Relaxed surfaces of Y2Si2O7 (P-1)

Miller indices refer to the conventional cell with roughly a = 6.6 Å, b = 6.6 Å, c = 12.0 Å, alpha = 94.5°, beta = 90.9°, gamma = 91.8°. A slab's termination, or an adsorbate's site, needn't be the most stable one. Unless it was free, the lattice is the bulk crystal's, which may come from another functional.

A (010) slab (56 O, 16 Si and 16 Y atoms), relaxed in r2SCAN with the first 42 atoms held:
88
Lattice="6.6078 0 0 0.2157 12.0292 0 0 0 29.6188" pbc="T T F"
O 1.301 0.497 12.058
O 5.007 8.05 12.136
Y 0.678 8.269 12.104
O 2.455 10.059 12.411
Si 0.804 1.969 12.485
O 2.607 7.244 12.648
Y 4.216 1.899 12.65
O 2.081 2.847 12.904
O 4.514 4.387 12.95
Y 2.26 5.027 12.95
O 6.684 5.728 13.013
Si 3.97 7.797 13.32
O 4.544 11.547 13.448
O 6.343 1.654 13.704
Si 3.276 10.593 13.712
Y 0.236 11.31 13.672
Si 5.445 5.274 13.975
O 4.519 6.61 14.32
O 0.335 8.989 14.265
O 3.797 9.079 14.353
O 2.217 11.262 14.73
O 3.97 2.28 14.889
O 2.389 4.464 15.266
O 1.667 6.933 15.299
O 5.851 4.553 15.354
Si 0.741 8.268 15.644
Y 5.95 2.233 15.947
Si 2.91 2.949 15.907
O 6.451 11.888 15.914
O 1.642 1.995 16.171
Si 2.216 5.746 16.298
O 6.11 7.814 16.606
Y 3.926 8.515 16.668
O 1.673 9.156 16.669
O 4.105 10.695 16.714
O 3.579 6.298 16.971
Y 1.97 11.644 16.968
Si 5.382 11.573 17.134
O 3.732 3.483 17.208
Y 5.508 5.274 17.515
O 1.179 5.492 17.483
O 4.67 1.016 17.56
O 4.667 2.146 8.429
O 6.136 8.24 8.378
O 1.672 6.36 8.585
O 2.537 3.825 8.676
Si 0.766 7.607 9.168
Si 3.354 2.504 9.311
O 6.812 11.433 9.348
Y 6.445 1.574 9.419
O 2.217 1.312 9.469
Si 2.433 5.217 9.519
Y 4.474 8.027 9.841
O 3.906 5.839 9.938
O 1.842 8.64 9.904
O 4.321 10.271 9.972
O 6.48 6.967 10.431
Y 2.193 11.06 10.421
Si 5.64 11.083 10.459
O 3.954 3.091 10.729
O 1.522 4.964 10.839
O 4.991 0.531 10.958
Y 5.725 4.848 11.008
O 6.545 2.752 11.345
O 6.527 10.282 11.575
O 6.267 3.26 18.044
O 6.249 10.791 18.274
Y 0.461 8.695 18.611
O 0.98 0.982 18.661
O 4.664 8.578 18.78
O 2.232 10.452 18.889
Si 0.546 2.459 19.16
Y 3.993 2.482 19.198
O 6.314 6.576 19.188
O 1.865 3.272 19.647
O 4.344 4.902 19.715
O 2.281 7.704 19.681
Y 1.712 5.515 19.778
O 3.753 0.202 20.15
Si 3.753 8.325 20.1
Y 6.349 11.969 20.2
O 5.982 2.109 20.271
Si 2.832 11.039 20.308
Si 5.42 5.935 20.451
O 3.649 9.717 20.943
O 4.514 7.182 21.033
O 6.658 5.303 21.241
O 1.519 11.396 21.19

A (001) slab (28 O, 8 Si and 8 Y atoms), relaxed in r2SCAN:
44
Lattice="6.6078 0 0 -0.2125 6.6338 0 0 0 27.0464" pbc="T T F"
O 4.181 2.013 8.026
O 4.027 5.003 8.347
O 0.165 1.117 8.592
O 1.551 5.539 8.918
Y 2.446 1.105 8.973
Si 5.397 1.895 9.077
Y 5.907 5.588 9.232
Si 2.847 4.693 9.336
O 2.344 3.185 9.904
O 5.815 3.279 9.867
O 4.728 0.719 10.084
O 3.374 4.979 10.956
O 2.059 0.757 11.195
O 6.37 5.663 11.402
Si 2.764 3.5 11.53
Si 0.874 0.189 12.133
O 3.938 2.591 12.081
Y 5.941 3.56 12.135
Y 4.155 0.336 12.238
O 1.557 3.7 12.529
O 6.346 1.303 12.561
O 4.437 5.079 13.496
O 1.315 6.359 13.55
O 4.407 1.104 14.517
O 6.225 3.501 14.486
Y 1.809 4.468 14.809
Y 0.023 1.244 14.911
Si 5.09 4.616 14.914
O 2.026 2.214 14.965
Si 3.2 1.304 15.516
O 5.989 5.775 15.644
O 3.905 4.048 15.852
O 2.377 6.459 16.09
O 1.236 4.086 16.962
O 3.62 1.619 17.142
O 0.15 1.525 17.179
Si 3.117 0.111 17.71
Y -0.156 5.85 17.814
Si 0.567 2.909 17.969
Y 3.518 3.7 18.074
O 4.201 5.899 18.128
O 5.799 3.687 18.455
O 1.725 6.435 18.7
O 1.783 2.792 19.021

A (01-1) slab (56 O, 16 Si and 16 Y atoms), relaxed in r2SCAN:
88
Lattice="6.6078 0 0 0.4281 13.288 0 0 0 26.8875" pbc="T T F"
O 4.765 5.588 7.752
O 0.061 0.226 8.056
O 4.513 12.366 8.172
O 4.42 2.635 8.362
Y 2.792 6.059 8.447
O 0.627 6.598 8.435
O 5.57 9.073 8.568
O 3.045 8.195 8.677
Si 5.95 12.596 8.832
Si 5.871 5.815 8.9
Y 2.508 12.8 8.923
Y 1.038 9.214 8.975
O 2.042 1.811 9.251
Y 6.29 2.114 9.306
O 6.927 11.321 9.283
Si 3.364 2.695 9.542
Si 4.474 8.393 9.45
O 2.772 4.293 9.809
O 6.248 4.51 9.829
O 4.936 6.854 9.918
O 2.721 10.755 9.965
O 5.32 0.226 10.185
O 2.167 6.463 10.908
O 4.133 2.511 10.966
O 4.223 8.987 10.995
O 0.752 8.772 11.079
O 2.035 13.062 11.072
Si 2.67 4.916 11.342
Si 3.63 10.55 11.315
O 0.117 2.037 11.577
O 4.887 11.497 11.635
Y 0.596 11.244 11.659
Si 1.219 7.453 11.884
Y 5.981 4.056 12.079
O 4.07 5.167 12.071
Y 4.393 0.626 12.229
Si 1.021 0.822 12.161
O 1.655 4.199 12.313
O 6.59 6.562 12.448
O 2.569 10.556 12.53
Y 4.43 7.297 12.622
O 2.262 1.344 13.03
O 6.972 13.187 12.99
O 2.158 7.723 13.183
O 4.665 2.71 13.704
O 4.562 9.089 13.858
O 6.887 10.534 13.898
Y 2.394 3.136 14.265
O 0.234 3.871 14.44
O 4.683 13.165 14.358
O 5.168 6.234 14.575
Si 5.802 9.611 14.727
Y 2.431 9.807 14.658
O 2.753 5.266 14.816
Y 0.843 6.377 14.808
Si 5.605 2.98 15.004
Y 6.655 12.477 15.228
O 6.706 8.396 15.31
O 2.364 12.224 15.252
Si 4.153 5.517 15.546
Si 3.621 13.171 15.573
O 6.071 1.661 15.809
O 5.216 10.659 15.815
O 2.6 1.445 15.892
O 2.69 7.922 15.921
O 4.656 3.969 15.979
O 1.503 10.207 16.703
O 4.53 12.966 16.922
O 1.888 3.578 16.969
O 0.576 5.923 17.059
O 4.052 6.14 17.079
Si 3.459 7.738 17.346
Si 2.349 2.04 17.437
Y 0.533 8.319 17.582
O 4.782 8.622 17.637
O 6.932 12.399 17.604
Y 5.786 1.219 17.912
Si 0.953 4.618 17.987
Y 4.744 10.921 17.965
Si 1.301 11.124 18.056
O 3.778 2.238 18.21
O 1.253 1.36 18.319
Y 4.032 4.374 18.441
O 6.196 3.835 18.453
O 2.403 7.798 18.526
O 2.738 11.355 18.716
O 6.762 10.207 18.831
O 2.059 4.844 19.136
